Relaxed structures: R-3c Cr2O3(10-11) on R-3c Fe2O3(10-11)

1 cell of Cr2O3(10-11) on 1 of Fe2O3(10-11), with [1-210] along [1-210]; the film is strained by +1.0% and +0.6% in the plane and +0.5% along its normal. The learned potential PET-MAD placed the film on the substrate, for up to three pairs of terminations. DFT then relaxed up to 6 Å on each side of the interface, with the rest of the substrate held and the rest of the film rigid, and the same atoms of each slab alone.

The interface (18 Cr, 22 Fe and 60 O atoms), relaxed in r2SCAN+rVV10:
100
Lattice="4.9925 0 0 -2.4963 4.788 0 0 0 53.76" pbc="T T F"
O 1.427 3.452 6.515
Fe -0.068 2.819 7.268
O 3.701 1.431 7.372
Fe 2.179 4.597 7.709
O -0.977 4.341 8
O 0.792 2.045 8.819
Fe 2.459 1.177 8.916
O 1.395 4.576 9.473
Fe 0.003 3.211 10.054
O 3.238 2.472 10.245
O 1.717 0.174 10.707
Fe 2.49 4.228 11.068
O 1.017 2.842 11.583
Fe 2.496 1.468 11.945
O 4.225 0.705 12.304
O 3.263 3.248 12.776
Fe 0 2.485 13.135
O 1.534 1.105 13.571
Fe 2.496 4.512 14.007
O 0.767 3.749 14.365
O -0.767 1.504 14.838
Fe 2.496 0.742 15.197
O -1.534 4.149 15.632
Fe 0 2.769 16.068
O 1.729 2.006 16.427
O 0.767 4.549 16.899
Fe 2.496 3.786 17.258
O -0.962 2.406 17.694
Fe 2.496 1.026 18.13
O 0.767 0.263 18.488
O 1.729 2.806 18.961
Fe 0 2.043 19.32
O 3.458 0.663 19.756
Fe 2.496 4.071 20.191
O -0.767 3.308 20.55
O 0.767 1.063 21.023
Fe 2.496 0.3 21.381
O 1.534 3.708 21.817
Fe 0 2.327 22.253
O 3.263 1.564 22.612
O -0.767 4.107 23.084
Fe 2.496 3.361 23.438
O 0.971 1.982 23.869
Fe 2.497 0.6 24.301
O 1.735 4.642 24.662
O 3.264 2.403 25.136
Fe 0 1.648 25.487
O 1.536 0.27 25.927
Fe 2.5 3.683 26.353
O 0.77 2.934 26.704
O 4.226 0.709 27.187
Fe 0.02 4.73 27.55
O -1.533 3.36 27.994
Fe -0.035 2.025 28.39
O 1.731 1.247 28.772
O 0.769 3.779 29.254
Cr 2.469 2.913 29.64
O 4.002 1.634 30.04
Cr 2.498 0.36 30.415
O -1.733 4.292 30.79
O 1.716 2.032 31.281
Cr -0.005 1.167 31.653
O 0.974 4.687 32.045
Cr 2.497 3.417 32.43
O -0.777 2.543 32.82
O 0.759 0.286 33.297
Cr 0.001 4.23 33.668
O 1.497 2.963 34.065
Cr -0.033 1.628 34.474
O 3.237 0.774 34.893
O -0.784 3.305 35.281
Cr 2.469 2.653 35.69
O 0.959 1.166 36.113
Cr -0.027 4.465 36.536
O 1.712 3.811 36.947
O 3.237 1.555 37.333
Cr -0.017 0.904 37.743
O -1.003 4.205 38.165
Cr 2.479 2.717 38.588
O 0.741 2.064 38.999
O 1.712 4.595 39.387
Cr -0.027 3.943 39.795
O 3.455 2.456 40.219
Cr -0.027 0.968 40.642
O 1.712 0.314 41.053
O 0.741 2.846 41.438
Cr 2.479 2.195 41.849
O 3.962 0.723 42.211
Cr 0.022 4.138 42.713
O -1.711 3.432 43.088
O 1.754 1.139 43.545
Cr 0.003 0.394 43.74
O 1.1 3.806 44.319
Cr 2.52 2.412 44.882
O -0.798 1.557 44.97
O -1.527 4.046 45.789
Cr 0.307 3.787 46.08
O 1.279 2.168 46.425
Cr 0.058 0.777 46.524
O 3.55 0.152 47.27

The strained slab of R-3c Cr2O3(10-11) alone (18 Cr and 27 O atoms), relaxed in r2SCAN+rVV10:
45
Lattice="4.9925 0 0 -2.4963 4.788 0 0 0 32" pbc="T T F"
O 0.924 3.903 7.088
Cr 2.402 3.068 7.638
O 3.904 1.726 7.855
Cr 2.664 0.339 8.238
O -1.662 4.374 8.62
O 1.72 2.076 9.101
Cr -0.029 1.272 9.413
O 0.996 4.776 9.899
Cr 2.514 3.498 10.274
O -0.765 2.624 10.647
O 0.765 0.372 11.118
Cr -0.007 4.315 11.511
O 1.505 3.051 11.895
Cr -0.032 1.706 12.303
O 3.234 0.867 12.731
O -0.788 3.398 13.119
Cr 2.466 2.746 13.527
O 0.956 1.259 13.95
Cr -0.03 4.559 14.373
O 1.709 3.905 14.784
O 3.234 1.649 15.17
Cr -0.02 0.998 15.581
O -1.007 4.298 16.003
Cr 2.476 2.81 16.426
O 0.737 2.157 16.836
O 1.709 4.688 17.224
Cr -0.03 4.037 17.633
O 3.452 2.549 18.056
Cr -0.03 1.061 18.479
O 1.709 0.407 18.89
O 0.737 2.939 19.276
Cr 2.476 2.288 19.686
O 3.959 0.816 20.048
Cr 0.019 4.232 20.551
O -1.714 3.525 20.926
O 1.75 1.232 21.382
Cr 0 0.487 21.578
O 1.097 3.899 22.156
Cr 2.517 2.505 22.719
O -0.801 1.651 22.808
O -1.53 4.139 23.626
Cr 0.303 3.88 23.918
O 1.276 2.261 24.262
Cr 0.055 0.87 24.361
O 3.547 0.246 25.107
